Relaxed surfaces of MnCo6Al5 (Cmmm)

Miller indices refer to the conventional cell with roughly a = 4.0 Å, b = 12.1 Å, c = 5.7 Å. A slab's termination, or an adsorbate's site, needn't be the most stable one. Unless it was free, the lattice is the bulk crystal's, which may come from another functional.

A (010) slab with CH3 added as an adsorbate (Al40CCo48H3Mn8), relaxed in RPBE with the first 48 atoms held:
100
Lattice="8.1611 0 0 0 11.4529 0 0 0 24.4989" pbc="T T F"
Al 2.04 2.863 5.806
Al 6.121 2.863 5.806
Al 2.04 8.59 5.806
Al 6.121 8.59 5.806
Al 2.04 0 5.91
Al 6.121 0 5.91
Co 0 1.435 5.95
Co 4.081 1.435 5.95
Co 0 4.292 5.95
Co 4.081 4.292 5.95
Al 2.04 5.726 5.91
Al 6.121 5.726 5.91
Co 0 7.161 5.95
Co 4.081 7.161 5.95
Co 0 10.018 5.95
Co 4.081 10.018 5.95
Mn 0 0 7.904
Mn 4.081 0 7.904
Al 0 2.863 7.935
Al 4.081 2.863 7.935
Mn 0 5.726 7.904
Mn 4.081 5.726 7.904
Al 0 8.59 7.935
Al 4.081 8.59 7.935
Co 2.04 1.441 7.96
Co 6.121 1.441 7.96
Co 2.04 4.285 7.96
Co 6.121 4.285 7.96
Co 2.04 7.168 7.96
Co 6.121 7.168 7.96
Co 2.04 10.012 7.96
Co 6.121 10.012 7.96
Al 2.04 0 9.957
Al 6.121 0 9.957
Co 0 1.429 9.981
Co 4.081 1.429 9.981
Al 2.04 2.863 9.986
Al 6.121 2.863 9.986
Co 0 4.297 9.981
Co 4.081 4.297 9.981
Al 2.04 5.726 9.957
Al 6.121 5.726 9.957
Co 0 7.156 9.981
Co 4.081 7.156 9.981
Al 2.04 8.59 9.986
Al 6.121 8.59 9.986
Co 0 10.024 9.981
Co 4.081 10.024 9.981
Al 0.004 0 12.044
Al 4.084 0.004 12.039
Co 2.044 1.425 12.026
Co 6.125 1.434 12.015
Al 0.007 2.863 12.014
Al 4.081 2.863 12.014
Co 2.044 4.302 12.026
Co 6.125 4.293 12.015
Al 0.004 5.726 12.044
Al 4.084 5.722 12.039
Co 2.044 7.153 12.02
Co 6.123 7.155 12.015
Al 0.005 8.59 12.012
Al 4.082 8.59 12.007
Co 2.044 10.026 12.02
Co 6.123 10.025 12.015
Co 0.012 1.439 14.041
Co 4.084 1.439 14.041
Co 0.012 4.287 14.041
Co 4.084 4.287 14.041
Co 0.006 7.173 14.046
Co 4.084 7.166 14.032
Al 6.127 8.59 14.045
Co 0.006 10.006 14.046
Co 4.084 10.013 14.032
Mn 6.129 0.012 14.082
Al 2.048 2.863 14.073
Al 6.128 2.863 14.067
Mn 2.047 5.739 14.115
Mn 6.129 5.714 14.082
Al 2.046 8.59 14.055
Mn 2.047 11.441 14.115
Co 6.13 1.422 16.046
Co 6.13 4.304 16.046
Co 6.143 7.133 16.022
Co 6.143 10.047 16.022
Co 2.052 1.439 16.065
Co 2.052 4.288 16.065
Al 0.026 5.731 16.085
Al 4.078 5.736 16.089
Co 2.07 7.248 16.108
Al 4.185 8.59 16.107
Co 2.07 9.931 16.108
Al 0.026 11.449 16.085
Al 4.078 11.443 16.089
Al 0 2.863 16.193
Al 4.102 2.863 16.194
Al 8.108 8.59 16.164
C 1.525 8.59 17.773
H 2.096 7.699 18.133
H 2.096 9.481 18.133
H 0.581 8.59 18.349

A (010) slab with CH3 added as an adsorbate (Al40CCo48H3Mn8, net moment 0.1 μB), relaxed in RPBE with the first 48 atoms held:
100
Lattice="8.1611 0 0 0 11.4529 0 0 0 24.4989" pbc="T T F"
Al 2.04 2.863 5.806
Al 6.121 2.863 5.806
Al 2.04 8.59 5.806
Al 6.121 8.59 5.806
Al 2.04 0 5.91
Al 6.121 0 5.91
Co 0 1.435 5.95
Co 4.081 1.435 5.95
Co 0 4.292 5.95
Co 4.081 4.292 5.95
Al 2.04 5.726 5.91
Al 6.121 5.726 5.91
Co 0 7.161 5.95
Co 4.081 7.161 5.95
Co 0 10.018 5.95
Co 4.081 10.018 5.95
Mn 0 0 7.904
Mn 4.081 0 7.904
Al 0 2.863 7.935
Al 4.081 2.863 7.935
Mn 0 5.726 7.904
Mn 4.081 5.726 7.904
Al 0 8.59 7.935
Al 4.081 8.59 7.935
Co 2.04 1.441 7.96
Co 6.121 1.441 7.96
Co 2.04 4.285 7.96
Co 6.121 4.285 7.96
Co 2.04 7.168 7.96
Co 6.121 7.168 7.96
Co 2.04 10.012 7.96
Co 6.121 10.012 7.96
Al 2.04 0 9.957
Al 6.121 0 9.957
Co 0 1.429 9.981
Co 4.081 1.429 9.981
Al 2.04 2.863 9.986
Al 6.121 2.863 9.986
Co 0 4.297 9.981
Co 4.081 4.297 9.981
Al 2.04 5.726 9.957
Al 6.121 5.726 9.957
Co 0 7.156 9.981
Co 4.081 7.156 9.981
Al 2.04 8.59 9.986
Al 6.121 8.59 9.986
Co 0 10.024 9.981
Co 4.081 10.024 9.981
Al -0.001 0.005 12.038
Al 4.081 0.005 12.038
Co 2.04 1.435 12.016
Co 6.121 1.427 12.027
Al 4.084 2.864 12.015
Al 8.158 2.864 12.015
Co 2.04 4.293 12.017
Co 6.121 4.301 12.028
Al -0.001 5.723 12.04
Al 4.081 5.723 12.04
Co 2.04 7.153 12.016
Co 6.121 7.153 12.024
Al 4.083 8.59 12.008
Al 8.159 8.59 12.008
Co 2.04 10.026 12.014
Co 6.121 10.026 12.022
Co 4.085 1.438 14.043
Co 8.157 1.438 14.043
Co 4.086 4.289 14.044
Co 8.156 4.289 14.044
Co 4.083 7.168 14.035
Co 8.159 7.168 14.035
Al 2.04 8.591 14.043
Co -0.001 10.014 14.029
Co 4.081 10.014 14.029
Mn 2.04 0.013 14.082
Al 2.04 2.864 14.07
Al 6.121 2.863 14.076
Mn 2.04 5.714 14.086
Mn 6.121 5.738 14.117
Al 6.121 8.591 14.065
Mn 6.121 11.441 14.115
Co 2.04 1.42 16.047
Co 2.04 4.304 16.05
Co 2.04 7.138 16.03
Co 2.04 10.048 16.026
Co 6.121 1.431 16.069
Co 6.121 4.287 16.068
Al 4.095 5.736 16.092
Al 8.147 5.736 16.092
Co 6.121 7.245 16.129
Al 0.084 8.594 16.106
Al 3.997 8.594 16.106
Co 6.121 9.888 16.141
Al 4.102 11.439 16.09
Al 8.14 11.439 16.09
Al 0.011 2.862 16.195
Al 4.07 2.862 16.195
C 6.121 8.629 17.865
H 6.121 7.489 17.978
H 5.238 8.939 18.444
H 7.004 8.939 18.444

A (010) slab with CH3 added as an adsorbate (Al40CCo48H3Mn8, net moment 1.2 μB), relaxed in RPBE with the first 48 atoms held:
100
Lattice="8.1611 0 0 0 11.4529 0 0 0 24.4989" pbc="T T F"
Al 2.04 2.863 5.806
Al 6.121 2.863 5.806
Al 2.04 8.59 5.806
Al 6.121 8.59 5.806
Al 2.04 0 5.91
Al 6.121 0 5.91
Co 0 1.435 5.95
Co 4.081 1.435 5.95
Co 0 4.292 5.95
Co 4.081 4.292 5.95
Al 2.04 5.726 5.91
Al 6.121 5.726 5.91
Co 0 7.161 5.95
Co 4.081 7.161 5.95
Co 0 10.018 5.95
Co 4.081 10.018 5.95
Mn 0 0 7.904
Mn 4.081 0 7.904
Al 0 2.863 7.935
Al 4.081 2.863 7.935
Mn 0 5.726 7.904
Mn 4.081 5.726 7.904
Al 0 8.59 7.935
Al 4.081 8.59 7.935
Co 2.04 1.441 7.96
Co 6.121 1.441 7.96
Co 2.04 4.285 7.96
Co 6.121 4.285 7.96
Co 2.04 7.168 7.96
Co 6.121 7.168 7.96
Co 2.04 10.012 7.96
Co 6.121 10.012 7.96
Al 2.04 0 9.957
Al 6.121 0 9.957
Co 0 1.429 9.981
Co 4.081 1.429 9.981
Al 2.04 2.863 9.986
Al 6.121 2.863 9.986
Co 0 4.297 9.981
Co 4.081 4.297 9.981
Al 2.04 5.726 9.957
Al 6.121 5.726 9.957
Co 0 7.156 9.981
Co 4.081 7.156 9.981
Al 2.04 8.59 9.986
Al 6.121 8.59 9.986
Co 0 10.024 9.981
Co 4.081 10.024 9.981
Al 0.006 0 12.041
Al 4.081 0 12.042
Co 2.043 1.435 12.025
Co 6.124 1.426 12.016
Al 0.003 2.863 12.015
Al 4.082 2.86 12.011
Co 2.042 4.302 12.024
Co 6.121 4.296 12.014
Al 4.085 5.727 12.039
Al 8.16 5.726 12.04
Co 2.042 7.151 12.024
Co 6.121 7.157 12.013
Al 0.003 8.59 12.014
Al 4.082 8.593 12.011
Co 2.043 10.018 12.025
Co 6.124 10.026 12.015
Co 0.011 1.441 14.038
Co 4.083 1.441 14.039
Al 6.127 2.853 14.05
Co 0.003 4.291 14.046
Co 4.08 4.277 14.037
Co 0.003 7.162 14.045
Co 4.08 7.176 14.037
Al 6.127 8.6 14.049
Co 0.011 10.012 14.038
Co 4.083 10.011 14.039
Mn 2.049 0 14.101
Mn 6.126 0 14.099
Al 2.043 2.878 14.094
Mn 2.051 5.727 14.07
Mn 6.129 5.727 14.082
Al 2.043 8.575 14.094
Co 6.148 4.256 16.028
Al 4.184 5.726 16.038
Co 6.146 7.198 16.029
Al 0.001 0 16.091
Al 4.102 0 16.091
Co 2.053 1.434 16.055
Co 6.133 1.449 16.05
Co 2.077 4.413 16.121
Al 8.119 5.728 16.093
Co 2.075 7.038 16.121
Co 2.052 10.018 16.056
Co 6.133 10.004 16.05
Al 0.028 2.87 16.171
Al 4.082 2.875 16.183
Al 0.028 8.582 16.172
Al 4.08 8.577 16.184
C 1.509 5.722 17.763
H 2.08 4.821 18.111
H 2.087 6.603 18.135
H 0.554 5.717 18.322
